Relaxed structures from a DFT study of Ir(CH3C(O)CHC(CH2)O) adsorbed on Al/Ir-terminated IrAl(110)

They can include metastable forms and reference structures, such as a clean host or a free molecule. Learned potentials proposed many of the starting structures, and made any amorphous part.

A slab (Al32C5H6Ir33O2), relaxed in rev-vdW-DF2 with the first 32 atoms held:
78
Lattice="10.4141 0 0 -3.4714 9.8185 0 0 0 25" pbc="T T F"
Ir 0.868 1.227 6
Al 3.471 1.227 6
Ir 6.075 1.227 6
Al 8.678 1.227 6
Al 0 3.682 6
Ir 2.603 3.682 6
Al 5.207 3.682 6
Ir 7.81 3.682 6
Ir -0.868 6.136 6
Al 1.736 6.136 6
Ir 4.339 6.136 6
Al 6.943 6.136 6
Al -1.736 8.591 6
Ir 0.868 8.591 6
Al 3.471 8.591 6
Ir 6.075 8.591 6
Al 0 0 8.126
Ir 2.603 0 8.126
Al 5.207 0 8.126
Ir 7.81 0 8.126
Ir -0.868 2.455 8.126
Al 1.736 2.455 8.126
Ir 4.339 2.455 8.126
Al 6.943 2.455 8.126
Al -1.736 4.909 8.126
Ir 0.868 4.909 8.126
Al 3.471 4.909 8.126
Ir 6.075 4.909 8.126
Ir -2.603 7.364 8.126
Al 0 7.364 8.126
Ir 2.603 7.364 8.126
Al 5.207 7.364 8.126
Ir 0.868 1.219 10.2
Ir 6.071 1.23 10.192
Ir 2.606 3.674 10.205
Ir 7.799 3.684 10.204
Ir -0.883 6.148 10.194
Al 1.745 6.144 10.23
Ir 4.373 6.122 10.218
Ir 6.091 8.549 10.21
Ir 0.85 8.616 10.202
Al 3.468 1.232 10.289
Al 8.686 1.238 10.271
Al 0.003 3.672 10.3
Al 5.209 3.68 10.272
Al 6.945 6.132 10.324
Al -1.722 8.594 10.313
Al 3.469 8.582 10.256
Ir 2.585 7.354 12.25
Ir 4.305 9.816 12.24
Ir 2.62 0.041 12.329
Ir -0.847 2.423 12.335
Ir 4.388 2.468 12.278
Ir 0.914 4.988 12.259
Al -1.655 4.809 12.385
Ir 6.114 4.896 12.394
Ir -2.489 7.254 12.399
Al 6.86 9.601 12.352
Al 6.983 2.459 12.474
Al 3.517 4.947 12.484
Al 0.042 7.422 12.462
Al 1.725 9.811 12.496
Al 1.882 2.646 12.563
Al 5.05 7.408 12.796
Ir 0.698 1.189 14.026
C 6.251 5.189 14.565
C 6.531 6.629 14.607
O 5.511 7.458 14.583
C -2.501 7.072 14.703
H -1.824 6.241 14.926
H 7.056 4.569 14.977
H 5.292 4.956 15.039
C -1.99 8.313 15.258
O -2.64 9.401 15.33
H 0.017 7.476 15.456
H -0.119 9.245 15.754
C -0.615 8.274 15.872
H -0.733 8.076 16.952

A slab (Al32C5H6Ir33O2), relaxed in rev-vdW-DF2 with the first 32 atoms held:
78
Lattice="10.4141 0 0 -3.4714 9.8185 0 0 0 25" pbc="T T F"
Ir 0.868 1.227 6
Al 3.471 1.227 6
Ir 6.075 1.227 6
Al 8.678 1.227 6
Al 0 3.682 6
Ir 2.603 3.682 6
Al 5.207 3.682 6
Ir 7.81 3.682 6
Ir -0.868 6.136 6
Al 1.736 6.136 6
Ir 4.339 6.136 6
Al 6.943 6.136 6
Al -1.736 8.591 6
Ir 0.868 8.591 6
Al 3.471 8.591 6
Ir 6.075 8.591 6
Al 0 0 8.126
Ir 2.603 0 8.126
Al 5.207 0 8.126
Ir 7.81 0 8.126
Ir -0.868 2.455 8.126
Al 1.736 2.455 8.126
Ir 4.339 2.455 8.126
Al 6.943 2.455 8.126
Al -1.736 4.909 8.126
Ir 0.868 4.909 8.126
Al 3.471 4.909 8.126
Ir 6.075 4.909 8.126
Ir -2.603 7.364 8.126
Al 0 7.364 8.126
Ir 2.603 7.364 8.126
Al 5.207 7.364 8.126
Ir 0.865 1.22 10.206
Al 3.469 1.215 10.243
Ir 6.089 1.225 10.189
Ir 2.6 3.686 10.203
Ir 7.8 3.698 10.209
Ir -0.871 6.149 10.213
Ir 4.31 6.116 10.22
Ir 0.889 8.568 10.213
Ir 6.082 8.598 10.182
Al 8.684 1.245 10.279
Al -0.002 3.686 10.257
Al 5.205 3.672 10.258
Al 1.726 6.139 10.313
Al 6.971 6.144 10.307
Al -1.736 8.581 10.313
Al 3.456 8.601 10.302
Ir 4.332 2.418 12.234
Al 5.168 7.317 12.195
Ir 2.636 0.029 12.279
Ir 7.835 0.053 12.282
Ir -0.841 2.499 12.279
Ir 6.153 4.79 12.277
Ir 0.848 4.871 12.29
Ir 2.538 7.417 12.413
Ir 7.796 7.391 12.371
Al 5.223 0.024 12.469
Al 6.969 2.413 12.505
Al -1.729 4.944 12.529
Al 3.413 4.866 12.522
Al -0.04 7.364 12.5
Al 0.104 0.117 12.595
Al 1.753 2.457 12.55
O 4.638 5.284 13.92
Ir 5.824 8.378 14.131
C 4.556 6.437 14.635
C 3.186 7.045 14.583
H 2.408 6.345 14.926
C 3.122 8.343 15.236
O 4.148 9.087 15.285
C 5.611 6.769 15.544
H 6.439 6.055 15.575
H 0.994 8.25 15.611
H 5.188 0.071 15.741
C 1.878 8.818 15.926
H 5.344 7.229 16.501
H 2.014 8.69 17.013

A slab (Al32C5H6Ir33O2), relaxed in rev-vdW-DF2 with the first 32 atoms held:
78
Lattice="10.4141 0 0 -3.4714 9.8185 0 0 0 25" pbc="T T F"
Ir 0.868 1.227 6
Al 3.471 1.227 6
Ir 6.075 1.227 6
Al 8.678 1.227 6
Al 0 3.682 6
Ir 2.603 3.682 6
Al 5.207 3.682 6
Ir 7.81 3.682 6
Ir -0.868 6.136 6
Al 1.736 6.136 6
Ir 4.339 6.136 6
Al 6.943 6.136 6
Al -1.736 8.591 6
Ir 0.868 8.591 6
Al 3.471 8.591 6
Ir 6.075 8.591 6
Al 0 0 8.126
Ir 2.603 0 8.126
Al 5.207 0 8.126
Ir 7.81 0 8.126
Ir -0.868 2.455 8.126
Al 1.736 2.455 8.126
Ir 4.339 2.455 8.126
Al 6.943 2.455 8.126
Al -1.736 4.909 8.126
Ir 0.868 4.909 8.126
Al 3.471 4.909 8.126
Ir 6.075 4.909 8.126
Ir -2.603 7.364 8.126
Al 0 7.364 8.126
Ir 2.603 7.364 8.126
Al 5.207 7.364 8.126
Ir 0.867 1.225 10.194
Ir 6.07 1.242 10.218
Al 0 3.672 10.232
Ir 2.642 3.67 10.226
Ir 7.792 3.702 10.207
Ir -0.871 6.133 10.18
Al 1.725 6.122 10.25
Al -1.726 8.6 10.226
Ir 0.867 8.575 10.195
Ir 6.053 8.603 10.22
Al 3.47 1.215 10.3
Al 8.675 1.229 10.269
Al 5.215 3.698 10.328
Ir 4.337 6.129 10.284
Al 6.96 6.134 10.29
Al 3.463 8.604 10.266
Ir 0.817 4.878 12.231
Ir -0.854 2.455 12.26
Ir -2.504 7.428 12.251
Ir 2.492 7.469 12.319
Ir -0.916 9.785 12.277
Al 6.996 2.41 12.431
Ir 4.372 2.465 12.398
Ir 6.193 4.846 12.42
Al 5.42 7.271 12.357
Ir 4.225 9.814 12.389
Al 5.095 0.05 12.535
Al 10.394 0.025 12.508
Al 1.738 2.432 12.463
Al -1.701 4.937 12.507
Al 3.327 4.986 12.594
Al 0.003 7.35 12.555
Ir 4.087 7.978 14.137
O 3.528 4.989 14.438
C 4.423 2.782 14.577
C 4.592 4.227 14.571
C 5.901 4.835 14.753
H 5.259 2.233 15.026
H 3.463 2.484 15.011
H 6.674 4.118 15.047
H -2.444 7.107 15.293
C 6.106 6.114 15.389
O 5.257 7.074 15.475
C 7.447 6.418 15.985
H 8.067 5.524 16.121
H 7.323 6.945 16.941

A slab (Al32C5H6Ir33O2), relaxed in rev-vdW-DF2 with the first 32 atoms held:
78
Lattice="10.4141 0 0 -3.4714 9.8185 0 0 0 25" pbc="T T F"
Ir 0.868 1.227 6
Al 3.471 1.227 6
Ir 6.075 1.227 6
Al 8.678 1.227 6
Al 0 3.682 6
Ir 2.603 3.682 6
Al 5.207 3.682 6
Ir 7.81 3.682 6
Ir -0.868 6.136 6
Al 1.736 6.136 6
Ir 4.339 6.136 6
Al 6.943 6.136 6
Al -1.736 8.591 6
Ir 0.868 8.591 6
Al 3.471 8.591 6
Ir 6.075 8.591 6
Al 0 0 8.126
Ir 2.603 0 8.126
Al 5.207 0 8.126
Ir 7.81 0 8.126
Ir -0.868 2.455 8.126
Al 1.736 2.455 8.126
Ir 4.339 2.455 8.126
Al 6.943 2.455 8.126
Al -1.736 4.909 8.126
Ir 0.868 4.909 8.126
Al 3.471 4.909 8.126
Ir 6.075 4.909 8.126
Ir -2.603 7.364 8.126
Al 0 7.364 8.126
Ir 2.603 7.364 8.126
Al 5.207 7.364 8.126
Ir 0.874 1.212 10.194
Ir 6.079 1.243 10.24
Ir 2.63 3.689 10.202
Ir 7.813 3.677 10.195
Ir -0.855 6.135 10.196
Ir 4.314 6.155 10.233
Al -1.743 8.567 10.241
Ir 0.86 8.559 10.226
Ir 6.066 8.592 10.198
Al 3.469 1.24 10.256
Al 8.688 1.241 10.26
Al 0.01 3.688 10.253
Al 5.224 3.69 10.261
Al 6.952 6.125 10.273
Al 1.741 6.151 10.331
Al 3.489 8.58 10.271
Al 1.811 9.691 12.199
Ir 2.524 0.059 12.29
Ir -0.87 2.487 12.256
Ir 4.261 2.498 12.336
Ir 6.106 4.845 12.287
Ir 0.843 4.901 12.278
Ir -2.544 7.356 12.266
Ir 4.498 9.771 12.266
Al 0.037 0.013 12.521
Al 3.468 4.879 12.491
Ir 2.792 7.348 12.508
Al 5.337 7.309 12.487
Al 1.67 2.489 12.571
Al 8.676 4.906 12.557
Al 6.95 2.386 12.758
Al -0.043 7.304 12.853
Ir 4.194 0.74 14.109
O 7.09 0.875 14.072
O 0.521 7.793 14.537
C 2.863 8.409 14.538
C 6.091 0.074 14.669
C 1.833 7.432 14.662
H 3.833 8.128 14.966
H 1.439 5.359 15.127
H 3.109 5.89 15.517
C 2.054 6.194 15.495
C 5.392 0.581 15.829
H 5.682 1.558 16.23
H 1.728 6.431 16.524
H 1.554 9.679 16.568

A slab (Al32C5H6Ir33O2), relaxed in rev-vdW-DF2 with the first 32 atoms held:
78
Lattice="10.4141 0 0 -3.4714 9.8185 0 0 0 25" pbc="T T F"
Ir 0.868 1.227 6
Al 3.471 1.227 6
Ir 6.075 1.227 6
Al 8.678 1.227 6
Al 0 3.682 6
Ir 2.603 3.682 6
Al 5.207 3.682 6
Ir 7.81 3.682 6
Ir -0.868 6.136 6
Al 1.736 6.136 6
Ir 4.339 6.136 6
Al 6.943 6.136 6
Al -1.736 8.591 6
Ir 0.868 8.591 6
Al 3.471 8.591 6
Ir 6.075 8.591 6
Al 0 0 8.126
Ir 2.603 0 8.126
Al 5.207 0 8.126
Ir 7.81 0 8.126
Ir -0.868 2.455 8.126
Al 1.736 2.455 8.126
Ir 4.339 2.455 8.126
Al 6.943 2.455 8.126
Al -1.736 4.909 8.126
Ir 0.868 4.909 8.126
Al 3.471 4.909 8.126
Ir 6.075 4.909 8.126
Ir -2.603 7.364 8.126
Al 0 7.364 8.126
Ir 2.603 7.364 8.126
Al 5.207 7.364 8.126
Ir 0.911 1.197 10.211
Ir 6.077 1.234 10.204
Al 8.697 1.254 10.233
Al -0.014 3.662 10.244
Ir 2.603 3.672 10.196
Ir 7.786 3.703 10.211
Ir -0.88 6.128 10.196
Ir 4.326 6.145 10.193
Ir 0.873 8.596 10.22
Ir 6.085 8.589 10.195
Al 3.488 1.204 10.283
Al 5.213 3.701 10.299
Al 1.719 6.128 10.27
Al 6.923 6.125 10.304
Al -1.72 8.583 10.28
Al 3.465 8.614 10.282
Ir 7.865 0.097 12.23
Ir 4.351 2.405 12.265
Ir 9.537 2.466 12.268
Ir 0.798 4.85 12.253
Ir -2.563 7.36 12.277
Ir 2.6 7.354 12.252
Ir 5.997 4.962 12.358
Al 0.031 7.321 12.41
Ir -0.854 9.802 12.404
Al 0.043 0.048 12.505
Al 1.697 2.41 12.485
Al 6.942 2.531 12.511
Al 3.346 4.703 12.484
Al 8.607 4.886 12.53
Al 5.35 7.556 12.492
Al 5.306 0.013 12.717
Ir 4.127 6.264 14.047
O 1.817 9.405 14.514
C -0.555 9.615 14.593
H 3.01 0.846 14.908
C 0.688 8.897 14.932
H -1.438 9.151 15.046
H 1.408 4.688 15.419
O 2.958 7.02 15.541
C 0.653 7.655 15.604
C 1.717 6.75 15.796
H -0.328 7.317 15.941
C 1.405 5.367 16.293
H 0.419 5.302 16.769
H 2.187 5.026 16.984

A slab (Al32C5H6Ir33O2), relaxed in rev-vdW-DF2 with the first 32 atoms held:
78
Lattice="10.4141 0 0 -3.4714 9.8185 0 0 0 25" pbc="T T F"
Ir 0.868 1.227 6
Al 3.471 1.227 6
Ir 6.075 1.227 6
Al 8.678 1.227 6
Al 0 3.682 6
Ir 2.603 3.682 6
Al 5.207 3.682 6
Ir 7.81 3.682 6
Ir -0.868 6.136 6
Al 1.736 6.136 6
Ir 4.339 6.136 6
Al 6.943 6.136 6
Al -1.736 8.591 6
Ir 0.868 8.591 6
Al 3.471 8.591 6
Ir 6.075 8.591 6
Al 0 0 8.126
Ir 2.603 0 8.126
Al 5.207 0 8.126
Ir 7.81 0 8.126
Ir -0.868 2.455 8.126
Al 1.736 2.455 8.126
Ir 4.339 2.455 8.126
Al 6.943 2.455 8.126
Al -1.736 4.909 8.126
Ir 0.868 4.909 8.126
Al 3.471 4.909 8.126
Ir 6.075 4.909 8.126
Ir -2.603 7.364 8.126
Al 0 7.364 8.126
Ir 2.603 7.364 8.126
Al 5.207 7.364 8.126
Ir 0.894 1.191 10.202
Al 8.696 1.244 10.25
Ir 6.084 1.272 10.169
Al 0.001 3.671 10.218
Ir 2.623 3.668 10.206
Ir 7.783 3.703 10.239
Ir -0.86 6.138 10.213
Ir 0.858 8.59 10.189
Ir 6.088 8.582 10.19
Al 3.449 1.203 10.283
Al 5.198 3.681 10.272
Al 1.735 6.134 10.316
Ir 4.356 6.115 10.28
Al 6.954 6.14 10.268
Al -1.735 8.568 10.293
Al 3.473 8.57 10.257
Al 5.384 0.164 12.209
Ir -0.798 2.459 12.247
Ir 4.433 9.813 12.226
Ir 4.324 2.507 12.314
Ir 0.827 4.797 12.271
Ir 7.764 7.309 12.294
Ir 2.557 7.426 12.333
Ir -0.868 9.756 12.342
Ir 6.109 4.728 12.389
Al 5.196 7.395 12.45
Al 0.06 0 12.512
Al 1.764 2.387 12.486
Al 8.663 4.859 12.543
Al 3.326 4.966 12.567
Al -0.117 7.107 12.649
Al 7.166 2.421 12.826
O 4.599 5.259 13.981
Ir 0.941 8.95 13.988
C 5.41 4.235 14.417
O 6.776 1.777 14.544
C 4.7 2.9 14.454
C 5.495 1.737 14.816
H 3.738 2.965 14.985
H 6.721 5.638 15.393
C 4.942 0.548 15.482
C 6.294 4.643 15.572
H 7.102 3.919 15.729
H 5.713 0.037 16.082
H 4.031 0.753 16.065
H 5.677 4.677 16.489
